Relaxed structures: Cmcm ZrGe2(010) on Fm-3m Cu(111)

6 cells of ZrGe2(010) on 15 of Cu(111), with [100] along [10-1]; the film is strained by −0.6% and −3.2% in the plane and +1.7% along its normal. The learned potential PET-MAD placed the film on the substrate, for up to three pairs of terminations. DFT then relaxed up to 6 Å on each side of the interface, with the rest of the substrate held and the rest of the film rigid, and the same atoms of each slab alone.

The interface (90 Cu, 48 Ge and 24 Zr atoms), relaxed in r2SCAN+rVV10:
162
Lattice="-7.5718 0 0 3.7859 -10.929 0 0 0 40.32" pbc="T T F"
Cu -2.523 -10.205 7.265
Cu 0.001 -10.205 7.265
Cu 2.524 -10.205 7.265
Cu -3.785 -8.019 7.265
Cu -1.261 -8.019 7.265
Cu 1.262 -8.019 7.265
Cu -5.047 -5.834 7.265
Cu -2.523 -5.834 7.265
Cu 0.001 -5.834 7.265
Cu -3.785 -3.648 7.265
Cu -1.261 -3.648 7.265
Cu 1.262 -3.648 7.265
Cu -5.047 -1.462 7.265
Cu -2.523 -1.462 7.265
Cu 0.001 -1.462 7.265
Cu -3.786 -9.477 9.293
Cu -1.262 -9.477 9.293
Cu 1.262 -9.477 9.293
Cu -2.524 -7.291 9.293
Cu 0 -7.291 9.293
Cu 2.524 -7.291 9.293
Cu -3.786 -5.106 9.293
Cu -1.262 -5.106 9.293
Cu 1.262 -5.106 9.293
Cu -5.048 -2.92 9.293
Cu -2.524 -2.92 9.293
Cu 0 -2.92 9.293
Cu -6.31 -0.734 9.293
Cu -3.786 -0.734 9.293
Cu -1.262 -0.734 9.293
Cu -3.781 -10.927 11.325
Cu -1.257 -10.927 11.325
Cu 1.267 -10.927 11.325
Cu -2.519 -8.741 11.325
Cu 0.005 -8.741 11.325
Cu 2.529 -8.741 11.325
Cu -3.781 -6.555 11.325
Cu -1.257 -6.555 11.325
Cu 1.267 -6.555 11.325
Cu -5.043 -4.369 11.325
Cu -2.519 -4.369 11.325
Cu 0.005 -4.369 11.325
Cu -6.305 -2.184 11.325
Cu -3.781 -2.184 11.325
Cu -1.257 -2.184 11.325
Cu -6.304 -3.644 13.345
Cu -2.519 -10.203 13.38
Cu -0.014 -10.211 13.361
Cu 2.549 -10.214 13.361
Cu -3.765 -8.014 13.386
Cu -1.274 -8.011 13.387
Cu 1.268 -8.028 13.356
Cu -5.031 -5.836 13.358
Cu -2.52 -5.833 13.415
Cu -0.006 -5.837 13.36
Cu -1.254 -3.654 13.383
Cu -3.783 -3.648 13.383
Cu -5.053 -1.456 13.374
Cu -2.518 -1.461 13.386
Cu 0.015 -1.461 13.373
Cu 1.272 -9.548 15.345
Cu 1.272 -5.098 15.346
Cu -3.752 -9.469 15.438
Cu -1.269 -9.466 15.437
Cu -5.032 -7.289 15.392
Cu 0.011 -7.293 15.392
Cu -2.513 -2.972 15.429
Cu -5.063 -2.896 15.403
Cu 0.043 -2.902 15.409
Cu -3.798 -0.757 15.431
Cu -1.226 -0.76 15.436
Cu -3.78 -5.124 15.477
Cu -1.246 -5.127 15.483
Cu -6.299 -0.697 15.477
Cu -2.513 -7.282 15.554
Cu 0.1 -8.776 17.331
Cu 2.443 -8.781 17.323
Cu 1.27 -6.503 17.377
Cu -5.102 -4.314 17.389
Cu 0.067 -4.325 17.399
Cu -3.757 -2.304 17.435
Cu -1.278 -2.314 17.436
Cu 3.745 -10.858 17.548
Cu -1.213 -10.847 17.548
Cu -2.517 -0.144 17.465
Cu -3.87 -6.632 17.627
Cu -1.169 -6.636 17.637
Cu -2.523 -4.533 17.639
Cu -6.307 -2.055 17.584
Cu -2.529 -8.736 17.664
Ge -4.357 -8.616 19.49
Ge -0.727 -8.617 19.48
Ge -4.384 -5.003 19.502
Ge -0.704 -4.994 19.502
Ge -4.457 -1.321 19.478
Ge -0.628 -1.317 19.478
Zr 1.241 -6.819 20.23
Zr -2.54 -10.459 20.324
Zr 1.241 -10.405 20.26
Zr -2.541 -6.795 20.336
Zr -6.328 -3.194 20.285
Zr -2.545 -3.125 20.303
Ge -0.645 -10.443 22.487
Ge 3.133 -10.442 22.488
Ge -2.543 -8.626 22.526
Ge 1.243 -8.616 22.49
Ge -4.442 -6.798 22.487
Ge -0.645 -6.798 22.487
Ge -2.543 -4.963 22.517
Ge 1.244 -4.987 22.492
Ge -4.437 -3.155 22.482
Ge -0.649 -3.155 22.483
Ge -6.329 -1.35 22.507
Ge -2.543 -1.32 22.498
Zr -4.436 -8.62 24.716
Zr -0.65 -8.62 24.716
Zr -4.436 -4.977 24.716
Zr -0.65 -4.977 24.716
Zr -4.436 -1.334 24.716
Zr -0.65 -1.334 24.716
Ge -2.543 -10.441 25.482
Ge 1.243 -10.441 25.482
Ge -2.543 -6.798 25.482
Ge 1.243 -6.798 25.482
Ge -6.329 -3.155 25.482
Ge -2.543 -3.155 25.482
Ge -2.541 -8.619 27.241
Ge 1.245 -8.619 27.241
Ge -2.541 -4.976 27.241
Ge 1.245 -4.976 27.241
Ge -6.327 -1.333 27.241
Ge -2.541 -1.333 27.241
Zr -0.649 -10.441 28.009
Zr 3.137 -10.441 28.009
Zr -4.435 -6.798 28.009
Zr -0.649 -6.798 28.009
Zr -4.435 -3.155 28.009
Zr -0.649 -3.155 28.009
Ge -2.545 -10.435 30.19
Ge 1.241 -10.435 30.19
Ge -4.437 -8.617 30.225
Ge -0.651 -8.617 30.225
Ge -2.545 -6.792 30.19
Ge 1.241 -6.792 30.19
Ge -4.437 -4.974 30.225
Ge -0.651 -4.974 30.225
Ge -6.331 -3.149 30.19
Ge -2.545 -3.149 30.19
Ge -4.437 -1.331 30.225
Ge -0.651 -1.331 30.225
Zr -2.549 -8.613 32.378
Zr 1.237 -8.613 32.378
Zr -2.549 -4.97 32.378
Zr 1.237 -4.97 32.378
Zr -6.335 -1.327 32.378
Zr -2.549 -1.327 32.378
Ge -0.654 -10.435 33.142
Ge 3.132 -10.435 33.142
Ge -4.44 -6.792 33.142
Ge -0.654 -6.792 33.142
Ge -4.44 -3.149 33.142
Ge -0.654 -3.149 33.142

The strained slab of Cmcm ZrGe2(010) alone (48 Ge and 24 Zr atoms), relaxed in r2SCAN+rVV10:
72
Lattice="-7.5718 0 0 3.7859 -10.929 0 0 0 26.88" pbc="T T F"
Ge -4.438 -8.612 6.773
Ge -0.652 -8.611 6.768
Ge -4.438 -4.97 6.775
Ge -0.652 -4.968 6.775
Ge -4.438 -1.326 6.767
Ge -0.652 -1.325 6.774
Zr -2.543 -10.433 7.445
Zr 1.239 -10.433 7.445
Zr -2.545 -6.79 7.445
Zr 1.24 -6.79 7.445
Zr -6.33 -3.147 7.445
Zr -2.546 -3.147 7.445
Ge -0.652 -10.433 9.64
Ge 3.134 -10.433 9.64
Ge -4.438 -6.79 9.641
Ge -0.652 -6.79 9.64
Ge -4.438 -3.147 9.64
Ge -0.652 -3.147 9.641
Ge -2.545 -8.611 9.664
Ge 1.241 -8.611 9.664
Ge -2.545 -4.968 9.665
Ge 1.241 -4.968 9.665
Ge -6.331 -1.326 9.664
Ge -2.545 -1.326 9.664
Zr -4.438 -8.611 11.859
Zr -0.652 -8.611 11.859
Zr -4.438 -4.969 11.859
Zr -0.652 -4.969 11.859
Zr -4.438 -1.326 11.859
Zr -0.652 -1.326 11.859
Ge -2.545 -10.432 12.624
Ge 1.241 -10.432 12.624
Ge -2.545 -6.789 12.624
Ge 1.241 -6.789 12.624
Ge -6.331 -3.147 12.624
Ge -2.545 -3.147 12.624
Ge -2.543 -8.611 14.384
Ge 1.242 -8.611 14.384
Ge -2.543 -4.968 14.384
Ge 1.242 -4.968 14.384
Ge -6.329 -1.325 14.384
Ge -2.543 -1.325 14.384
Zr -0.651 -10.432 15.152
Zr 3.135 -10.432 15.152
Zr -4.437 -6.789 15.152
Zr -0.651 -6.789 15.152
Zr -4.437 -3.146 15.152
Zr -0.651 -3.146 15.152
Ge -2.547 -10.427 17.333
Ge 1.239 -10.427 17.333
Ge -2.547 -6.784 17.333
Ge 1.239 -6.784 17.333
Ge -6.333 -3.141 17.333
Ge -2.547 -3.141 17.333
Ge -4.44 -8.608 17.368
Ge -0.654 -8.608 17.368
Ge -4.44 -4.965 17.368
Ge -0.654 -4.965 17.368
Ge -4.44 -1.322 17.368
Ge -0.654 -1.322 17.368
Zr -2.551 -8.604 19.521
Zr 1.235 -8.604 19.521
Zr -2.551 -4.961 19.521
Zr 1.235 -4.961 19.521
Zr -6.337 -1.318 19.521
Zr -2.551 -1.318 19.521
Ge -0.656 -10.427 20.285
Ge 3.13 -10.427 20.285
Ge -4.442 -6.784 20.285
Ge -0.656 -6.784 20.285
Ge -4.442 -3.14 20.285
Ge -0.656 -3.14 20.285

The interface (90 Cu, 48 Ge and 24 Zr atoms), relaxed in r2SCAN+rVV10:
162
Lattice="-7.5718 0 0 3.7859 -10.929 0 0 0 40.32" pbc="T T F"
Cu -2.523 -10.205 7.371
Cu 0.001 -10.205 7.371
Cu 2.524 -10.205 7.371
Cu -3.785 -8.019 7.371
Cu -1.261 -8.019 7.371
Cu 1.262 -8.019 7.371
Cu -5.047 -5.834 7.371
Cu -2.523 -5.834 7.371
Cu 0.001 -5.834 7.371
Cu -3.785 -3.648 7.371
Cu -1.261 -3.648 7.371
Cu 1.262 -3.648 7.371
Cu -5.047 -1.462 7.371
Cu -2.523 -1.462 7.371
Cu 0.001 -1.462 7.371
Cu -3.786 -9.477 9.398
Cu -1.262 -9.477 9.398
Cu 1.262 -9.477 9.398
Cu -2.524 -7.291 9.398
Cu 0 -7.291 9.398
Cu 2.524 -7.291 9.398
Cu -3.786 -5.106 9.398
Cu -1.262 -5.106 9.398
Cu 1.262 -5.106 9.398
Cu -5.048 -2.92 9.398
Cu -2.524 -2.92 9.398
Cu 0 -2.92 9.398
Cu -6.31 -0.734 9.398
Cu -3.786 -0.734 9.398
Cu -1.262 -0.734 9.398
Cu -3.781 -10.927 11.431
Cu -1.257 -10.927 11.431
Cu 1.267 -10.927 11.431
Cu -2.519 -8.741 11.431
Cu 0.005 -8.741 11.431
Cu 2.529 -8.741 11.431
Cu -3.781 -6.555 11.431
Cu -1.257 -6.555 11.431
Cu 1.267 -6.555 11.431
Cu -5.043 -4.369 11.431
Cu -2.519 -4.369 11.431
Cu 0.005 -4.369 11.431
Cu -6.305 -2.184 11.431
Cu -3.781 -2.184 11.431
Cu -1.257 -2.184 11.431
Cu -2.52 -10.204 13.482
Cu -0.008 -10.207 13.465
Cu 2.542 -10.205 13.465
Cu -3.785 -8.018 13.477
Cu -1.253 -8.018 13.474
Cu 1.264 -8.012 13.469
Cu -5.037 -5.823 13.49
Cu -2.52 -5.825 13.496
Cu -0.002 -5.823 13.49
Cu -3.79 -3.654 13.467
Cu -1.248 -3.652 13.469
Cu 1.265 -3.654 13.477
Cu -5.044 -1.456 13.49
Cu -2.522 -1.456 13.488
Cu 0.001 -1.455 13.494
Cu -3.762 -9.492 15.523
Cu -1.264 -9.489 15.523
Cu 1.272 -9.508 15.457
Cu -2.512 -7.307 15.515
Cu 0.023 -7.276 15.524
Cu 2.519 -7.278 15.521
Cu -2.514 -2.959 15.467
Cu -5.053 -2.926 15.507
Cu 0.028 -2.926 15.51
Cu -3.766 -5.106 15.577
Cu -1.261 -5.103 15.577
Cu 1.272 -5.126 15.576
Cu -6.298 -0.724 15.572
Cu -3.769 -0.707 15.559
Cu -1.262 -0.709 15.562
Cu 0.061 -8.791 17.44
Cu 2.48 -8.791 17.438
Cu -3.731 -2.216 17.451
Cu -1.301 -2.219 17.453
Cu -2.52 -8.823 17.605
Cu -3.816 -6.612 17.571
Cu -1.221 -6.61 17.574
Cu -5.018 -4.361 17.58
Cu -0.015 -4.364 17.583
Cu -6.298 -2.148 17.605
Cu -5.005 -0.016 17.69
Cu -0.031 -0.023 17.691
Cu -2.519 -4.403 17.828
Cu 1.27 -6.596 17.855
Cu -2.517 -0.04 18.002
Ge -2.519 -7.249 19.609
Ge 1.258 -3.644 19.628
Zr -4.43 -9.059 19.96
Zr -0.611 -9.066 19.956
Zr -4.407 -1.82 19.963
Zr -0.647 -1.814 19.964
Zr -4.414 -5.448 20.076
Zr -0.634 -5.446 20.089
Ge -2.524 -10.902 20.27
Ge 1.262 -10.905 20.526
Ge 1.26 -7.261 20.644
Ge -2.523 -3.622 20.633
Ge -2.527 -8.984 22.108
Ge -6.309 -1.889 22.112
Ge -2.524 -5.557 22.24
Ge 1.26 -5.315 22.238
Ge 1.263 -9.13 22.385
Ge -2.526 -1.747 22.38
Zr -0.7 -10.899 23.084
Zr 3.221 -10.904 23.084
Zr -4.466 -7.258 23.114
Zr -0.584 -7.256 23.116
Zr -4.37 -3.616 23.113
Zr -0.681 -3.619 23.116
Ge -2.524 -10.901 25.29
Ge 1.262 -10.901 25.29
Ge -4.419 -9.08 25.312
Ge -0.633 -9.08 25.312
Ge -2.524 -7.258 25.29
Ge 1.262 -7.258 25.29
Ge -4.419 -5.437 25.312
Ge -0.633 -5.437 25.312
Ge -6.31 -3.615 25.29
Ge -2.524 -3.615 25.29
Ge -4.419 -1.794 25.312
Ge -0.633 -1.794 25.312
Zr -2.526 -9.08 27.502
Zr 1.26 -9.08 27.502
Zr -2.526 -5.437 27.502
Zr 1.26 -5.437 27.502
Zr -6.312 -1.794 27.502
Zr -2.526 -1.794 27.502
Ge -0.633 -10.901 28.268
Ge 3.153 -10.901 28.268
Ge -4.419 -7.258 28.268
Ge -0.633 -7.258 28.268
Ge -4.419 -3.615 28.268
Ge -0.633 -3.615 28.268
Ge -4.422 -9.078 30.101
Ge -0.636 -9.078 30.101
Ge -4.422 -5.434 30.101
Ge -0.636 -5.434 30.101
Ge -4.422 -1.792 30.101
Ge -0.636 -1.792 30.101
Zr -2.528 -10.9 30.672
Zr 1.258 -10.9 30.672
Zr -2.528 -7.257 30.672
Zr 1.258 -7.257 30.672
Zr -6.314 -3.614 30.672
Zr -2.528 -3.614 30.672
Ge -0.635 -10.897 32.957
Ge 3.151 -10.897 32.957
Ge -2.526 -9.072 33.018
Ge 1.26 -9.072 33.018
Ge -4.421 -7.254 32.957
Ge -0.635 -7.254 32.957
Ge -2.526 -5.429 33.018
Ge 1.26 -5.429 33.018
Ge -4.421 -3.611 32.957
Ge -0.635 -3.611 32.957
Ge -6.312 -1.786 33.018
Ge -2.526 -1.786 33.018

The strained slab of Cmcm ZrGe2(010) alone (48 Ge and 24 Zr atoms), relaxed in r2SCAN+rVV10:
72
Lattice="-7.5718 0 0 3.7859 -10.929 0 0 0 25.92" pbc="T T F"
Ge -2.529 -10.869 6.415
Ge 1.257 -10.869 6.415
Ge -2.529 -7.226 6.415
Ge 1.257 -7.226 6.414
Ge -6.315 -3.583 6.414
Ge -2.529 -3.583 6.414
Zr -4.422 -9.048 6.512
Zr -0.636 -9.048 6.512
Zr -4.422 -5.405 6.512
Zr -0.636 -5.405 6.512
Zr -4.422 -1.762 6.512
Zr -0.636 -1.762 6.512
Ge -2.528 -9.047 8.588
Ge 1.258 -9.047 8.588
Ge -2.528 -5.404 8.588
Ge 1.258 -5.404 8.588
Ge -6.314 -1.761 8.588
Ge -2.528 -1.761 8.588
Zr -0.635 -10.869 9.46
Zr 3.151 -10.869 9.46
Zr -4.421 -7.225 9.46
Zr -0.635 -7.225 9.46
Zr -4.421 -3.583 9.46
Zr -0.635 -3.582 9.46
Ge -2.527 -10.868 11.645
Ge 1.259 -10.868 11.645
Ge -2.527 -7.225 11.645
Ge 1.259 -7.225 11.645
Ge -6.313 -3.582 11.645
Ge -2.527 -3.582 11.645
Ge -4.422 -9.047 11.667
Ge -0.636 -9.047 11.667
Ge -4.422 -5.404 11.667
Ge -0.636 -5.404 11.667
Ge -4.422 -1.761 11.667
Ge -0.636 -1.761 11.667
Zr -2.528 -9.046 13.857
Zr 1.258 -9.046 13.857
Zr -2.528 -5.403 13.857
Zr 1.258 -5.403 13.857
Zr -6.314 -1.76 13.857
Zr -2.528 -1.76 13.857
Ge -0.636 -10.867 14.623
Ge 3.15 -10.867 14.623
Ge -4.421 -7.224 14.623
Ge -0.636 -7.224 14.623
Ge -4.421 -3.581 14.623
Ge -0.636 -3.581 14.623
Ge -4.424 -9.044 16.456
Ge -0.638 -9.044 16.456
Ge -4.424 -5.401 16.456
Ge -0.638 -5.401 16.456
Ge -4.424 -1.758 16.456
Ge -0.638 -1.758 16.456
Zr -2.531 -10.866 17.027
Zr 1.255 -10.866 17.027
Zr -2.531 -7.223 17.027
Zr 1.255 -7.223 17.027
Zr -6.317 -3.58 17.027
Zr -2.531 -3.58 17.027
Ge -0.638 -10.863 19.312
Ge 3.148 -10.863 19.312
Ge -4.424 -7.22 19.312
Ge -0.638 -7.22 19.312
Ge -4.424 -3.577 19.312
Ge -0.638 -3.577 19.312
Ge -2.528 -9.039 19.372
Ge 1.257 -9.039 19.372
Ge -2.528 -5.396 19.372
Ge 1.258 -5.396 19.372
Ge -6.314 -1.753 19.372
Ge -2.528 -1.753 19.372

The interface (90 Cu, 48 Ge and 24 Zr atoms), relaxed in r2SCAN+rVV10:
162
Lattice="-7.5718 0 0 3.7859 -10.929 0 0 0 38.4" pbc="T T F"
Cu -2.523 -10.205 6.599
Cu 0.001 -10.205 6.599
Cu 2.524 -10.205 6.599
Cu -3.785 -8.019 6.599
Cu -1.261 -8.019 6.599
Cu 1.262 -8.019 6.599
Cu -5.047 -5.834 6.599
Cu -2.523 -5.834 6.599
Cu 0.001 -5.834 6.599
Cu -3.785 -3.648 6.599
Cu -1.261 -3.648 6.599
Cu 1.262 -3.648 6.599
Cu -5.047 -1.462 6.599
Cu -2.523 -1.462 6.599
Cu 0.001 -1.462 6.599
Cu -3.786 -9.477 8.626
Cu -1.262 -9.477 8.626
Cu 1.262 -9.477 8.626
Cu -2.524 -7.291 8.626
Cu 0 -7.291 8.626
Cu 2.524 -7.291 8.626
Cu -3.786 -5.106 8.626
Cu -1.262 -5.106 8.626
Cu 1.262 -5.106 8.626
Cu -5.048 -2.92 8.626
Cu -2.524 -2.92 8.626
Cu 0 -2.92 8.626
Cu -6.31 -0.734 8.626
Cu -3.786 -0.734 8.626
Cu -1.262 -0.734 8.626
Cu -3.781 -10.927 10.659
Cu -1.257 -10.927 10.659
Cu 1.267 -10.927 10.659
Cu -2.519 -8.741 10.659
Cu 0.005 -8.741 10.659
Cu 2.529 -8.741 10.659
Cu -3.781 -6.555 10.659
Cu -1.257 -6.555 10.659
Cu 1.267 -6.555 10.659
Cu -5.043 -4.369 10.659
Cu -2.519 -4.369 10.659
Cu 0.005 -4.369 10.659
Cu -6.305 -2.184 10.659
Cu -3.781 -2.184 10.659
Cu -1.257 -2.184 10.659
Cu -2.523 -10.212 12.708
Cu 0.002 -10.205 12.691
Cu 2.523 -10.209 12.709
Cu -3.786 -8.024 12.703
Cu -1.261 -8.025 12.693
Cu 1.265 -8.02 12.697
Cu -5.053 -5.827 12.711
Cu -2.516 -5.833 12.709
Cu 0 -5.837 12.719
Cu -1.255 -3.656 12.716
Cu 1.256 -3.652 12.716
Cu -3.784 -3.641 12.693
Cu -5.055 -1.465 12.696
Cu -2.514 -1.467 12.696
Cu -0.001 -1.475 12.721
Cu -1.251 -9.498 14.744
Cu -5.04 -7.307 14.74
Cu -2.509 -7.312 14.737
Cu -3.772 -5.098 14.735
Cu -5.05 -2.941 14.739
Cu -2.5 -2.936 14.743
Cu -3.774 -0.748 14.713
Cu -3.775 -9.508 14.763
Cu 1.27 -9.491 14.752
Cu 0.008 -7.324 14.753
Cu -1.239 -5.127 14.804
Cu 1.254 -5.129 14.797
Cu 0.008 -2.97 14.817
Cu -6.309 -0.765 14.766
Cu -1.246 -0.755 14.772
Cu -3.77 -6.555 16.716
Cu -3.78 -2.219 16.71
Cu -2.523 -8.757 16.782
Cu 0.001 -8.791 16.836
Cu 2.547 -8.754 16.785
Cu -1.251 -6.605 16.828
Cu 1.266 -6.616 16.824
Cu -5.044 -4.399 16.787
Cu -2.511 -4.38 16.803
Cu -6.299 -2.195 16.834
Cu -1.251 -2.177 16.839
Cu -5.032 -0.037 16.767
Cu -2.528 -0.023 16.786
Cu -7.56 -0.007 16.868
Cu 0.009 -4.396 17.095
Ge 0.045 -9.894 18.992
Ge -3.748 -9.743 18.99
Ge -1.814 -7.98 18.991
Ge 1.9 -7.971 19
Ge 0.043 -6.152 19.031
Ge -3.745 -6.13 19.043
Ge 0.037 -2.556 19.036
Ge -5.675 -0.732 19.002
Ge -1.811 -0.726 19.004
Ge -1.846 -4.351 19.117
Ge -5.643 -4.348 19.112
Ge -3.741 -2.564 19.051
Zr -1.852 -9.815 21.223
Zr 1.935 -9.812 21.229
Zr -1.843 -6.187 21.264
Zr 1.923 -6.186 21.268
Zr -5.648 -2.517 21.27
Zr -1.84 -2.515 21.272
Ge -3.745 -7.999 22.003
Ge 0.038 -8.008 22.01
Ge -3.744 -4.351 22.002
Ge 0.04 -4.352 22.021
Ge -3.745 -0.7 22.003
Ge 0.044 -0.691 22.011
Ge -3.745 -9.814 23.764
Ge 0.04 -9.814 23.764
Ge -3.745 -6.171 23.764
Ge 0.04 -6.171 23.764
Ge -3.745 -2.528 23.764
Ge 0.04 -2.528 23.764
Zr -1.853 -7.992 24.532
Zr 1.933 -7.992 24.532
Zr -5.639 -4.349 24.532
Zr -1.853 -4.349 24.532
Zr -5.639 -0.706 24.532
Zr -1.853 -0.706 24.532
Ge -1.855 -9.815 26.742
Ge 1.931 -9.815 26.742
Ge -3.746 -7.993 26.721
Ge 0.04 -7.993 26.721
Ge -1.855 -6.172 26.742
Ge 1.931 -6.172 26.742
Ge -3.746 -4.35 26.721
Ge 0.04 -4.35 26.721
Ge -5.641 -2.529 26.742
Ge -1.855 -2.529 26.742
Ge -3.746 -0.707 26.721
Ge 0.04 -0.707 26.721
Zr -3.747 -9.815 28.908
Zr 0.039 -9.815 28.908
Zr -3.747 -6.172 28.908
Zr 0.039 -6.172 28.908
Zr -3.747 -2.529 28.908
Zr 0.039 -2.529 28.908
Ge -1.856 -7.993 29.74
Ge 1.93 -7.993 29.74
Ge -5.642 -4.35 29.74
Ge -1.856 -4.35 29.74
Ge -5.642 -0.707 29.74
Ge -1.856 -0.707 29.74
Ge -1.856 -9.82 31.84
Ge 1.929 -9.82 31.84
Zr -3.751 -7.997 31.763
Zr 0.035 -7.997 31.763
Ge -1.856 -6.177 31.84
Ge 1.929 -6.177 31.84
Zr -3.751 -4.354 31.763
Zr 0.035 -4.354 31.763
Ge -5.642 -2.534 31.84
Ge -1.856 -2.534 31.84
Zr -3.751 -0.711 31.763
Zr 0.035 -0.711 31.763

The strained slab of Cmcm ZrGe2(010) alone (48 Ge and 24 Zr atoms), relaxed in r2SCAN+rVV10:
72
Lattice="-7.5718 0 0 3.7859 -10.929 0 0 0 25.92" pbc="T T F"
Ge -1.854 -7.975 6.417
Ge 1.931 -7.975 6.417
Ge -5.64 -4.332 6.417
Ge -1.854 -4.332 6.417
Ge -5.64 -0.689 6.417
Ge -1.854 -0.689 6.417
Ge -3.747 -9.797 6.637
Ge 0.039 -9.797 6.637
Ge -3.747 -6.154 6.637
Ge 0.039 -6.154 6.637
Ge -3.747 -2.511 6.637
Ge 0.039 -2.511 6.637
Zr -1.854 -9.799 8.929
Zr 1.932 -9.799 8.929
Zr -1.854 -6.156 8.93
Zr 1.932 -6.156 8.929
Zr -5.64 -2.513 8.929
Zr -1.854 -2.513 8.929
Ge -3.747 -7.977 9.463
Ge 0.039 -7.977 9.463
Ge -3.747 -4.334 9.463
Ge 0.039 -4.334 9.463
Ge -3.747 -0.691 9.463
Ge 0.039 -0.691 9.463
Ge -3.746 -9.799 11.297
Ge 0.04 -9.799 11.297
Ge -3.746 -6.156 11.297
Ge 0.04 -6.156 11.297
Ge -3.746 -2.513 11.297
Ge 0.04 -2.513 11.297
Zr -1.854 -7.978 12.065
Zr 1.932 -7.978 12.065
Zr -5.64 -4.335 12.065
Zr -1.854 -4.335 12.065
Zr -5.64 -0.692 12.065
Zr -1.854 -0.692 12.065
Ge -1.856 -9.8 14.276
Ge 1.93 -9.8 14.276
Ge -3.746 -7.979 14.254
Ge 0.04 -7.979 14.254
Ge -1.856 -6.157 14.276
Ge 1.93 -6.157 14.276
Ge -3.747 -4.336 14.254
Ge 0.04 -4.336 14.254
Ge -5.642 -2.514 14.276
Ge -1.856 -2.514 14.276
Ge -3.746 -0.693 14.254
Ge 0.04 -0.693 14.254
Zr -3.748 -9.8 16.441
Zr 0.038 -9.8 16.441
Zr -3.748 -6.157 16.441
Zr 0.038 -6.157 16.441
Zr -3.748 -2.514 16.441
Zr 0.038 -2.514 16.441
Ge -1.857 -7.979 17.273
Ge 1.929 -7.979 17.273
Ge -5.643 -4.336 17.273
Ge -1.857 -4.336 17.273
Ge -5.643 -0.693 17.273
Ge -1.857 -0.693 17.273
Zr -3.751 -7.983 19.296
Zr 0.034 -7.983 19.296
Zr -3.751 -4.34 19.296
Zr 0.034 -4.34 19.296
Zr -3.752 -0.697 19.296
Zr 0.034 -0.697 19.296
Ge -1.857 -9.805 19.373
Ge 1.929 -9.805 19.373
Ge -1.857 -6.162 19.373
Ge 1.929 -6.162 19.373
Ge -5.643 -2.519 19.373
Ge -1.857 -2.519 19.373
